Relaxed structures: Zn0.3125Cd0.6875Se/MgS0.5Se0.5 on InP(001)

Each layer is strained to the substrate's lattice, and an alloy is one quasirandom cell.

A superlattice of the two layers (Cd15Mg24S14Se34Zn9), relaxed in r2SCAN:
96
Lattice="8.3226 0 0 0 8.3226 0 0 0 35.1888" pbc="T T T"
Zn 8.275 0.026 0.632
Cd 4.2 4.106 0.63
Zn 8.284 4.137 0.615
Zn 4.199 0.085 0.656
Se 2.071 0.019 1.936
Se 1.965 4.163 2.019
Se 6.243 0.105 2.09
Se 6.355 4.061 2.162
Cd 2.058 2.064 3.606
Zn 6.271 2.062 3.613
Cd 2.063 6.279 3.582
Cd 6.252 6.265 3.647
Se 4.264 2.084 5.076
Se 8.221 2.071 5.122
Se 4.127 6.239 5.228
Se 0.028 6.238 5.254
Cd 0.016 0.04 6.803
Cd 4.134 0.053 6.788
Cd 0.018 4.107 6.818
Cd 4.137 4.108 6.801
Se 6.24 0.003 8.372
Se 6.236 4.158 8.402
Se 2.069 0.115 8.469
Se 2.08 4.034 8.499
Zn 2.056 2.056 9.994
Cd 6.271 2.065 10.005
Cd 2.055 6.249 9.986
Cd 6.274 6.257 9.993
Se 4.053 1.974 11.44
Se 0.11 2.083 11.54
Se 4.171 6.344 11.57
Se 8.318 6.234 11.668
Zn 0.019 0.034 12.963
Zn 4.158 0.037 12.961
Zn 0.013 4.121 12.983
Cd 4.172 4.116 12.983
Se 2.089 0.007 14.321
Se 6.248 0.13 14.336
Se 1.978 4.163 14.435
Se 6.361 4.045 14.468
Zn 6.271 2.046 15.92
Cd 6.266 6.294 15.891
Cd 2.083 2.052 16
Cd 2.064 6.282 15.994
Se 4.308 2.061 17.441
Se 8.2 2.042 17.463
Se 4.196 6.261 17.551
Se 8.294 6.271 17.594
Mg 4.192 0.026 19.036
Mg 4.253 4.136 18.97
Mg 8.241 4.12 18.966
Mg 8.3 0.038 19.057
S 2.084 0.033 20.366
S 6.246 0.022 20.42
Se 2.08 4.122 20.368
S 6.252 4.14 20.414
Mg 6.295 6.244 21.719
Mg 2.029 6.308 21.746
Mg 2.084 2.008 21.839
Mg 6.243 2.078 21.787
S 8.307 2.056 23.15
S 8.312 6.266 23.136
S 4.181 2.056 23.156
Se 4.173 6.265 23.163
Mg 4.162 4.09 24.537
Mg -0.001 4.162 24.458
Mg 8.257 8.322 24.532
Mg 4.227 0.07 24.612
Se 2.057 0.023 25.997
S 6.266 0.022 25.996
Se 2.057 4.137 25.993
Se 6.266 4.139 25.995
Mg 6.238 6.308 27.389
Mg 6.305 2.013 27.46
Mg 2.015 2.081 27.532
Mg 2.082 6.241 27.461
Se 4.181 2.059 28.933
S 8.299 2.068 28.913
Se 4.183 6.263 28.935
Se 8.298 6.252 28.916
Mg 0 0.067 30.347
Mg 8.252 4.092 30.319
Mg 4.227 4.16 30.408
Mg 4.155 0.001 30.474
S 6.291 0.02 31.735
S 2.025 0.015 31.757
Se 2.047 4.147 31.79
S 6.271 4.139 31.786
Mg 6.27 2.053 33.13
Mg 6.346 6.264 33.065
Mg 2.043 2.001 33.21
Mg 1.966 6.32 33.172
S 4.183 1.96 34.43
Se 4.196 6.372 34.449
S 8.29 2.07 34.554
S 8.272 6.256 34.596
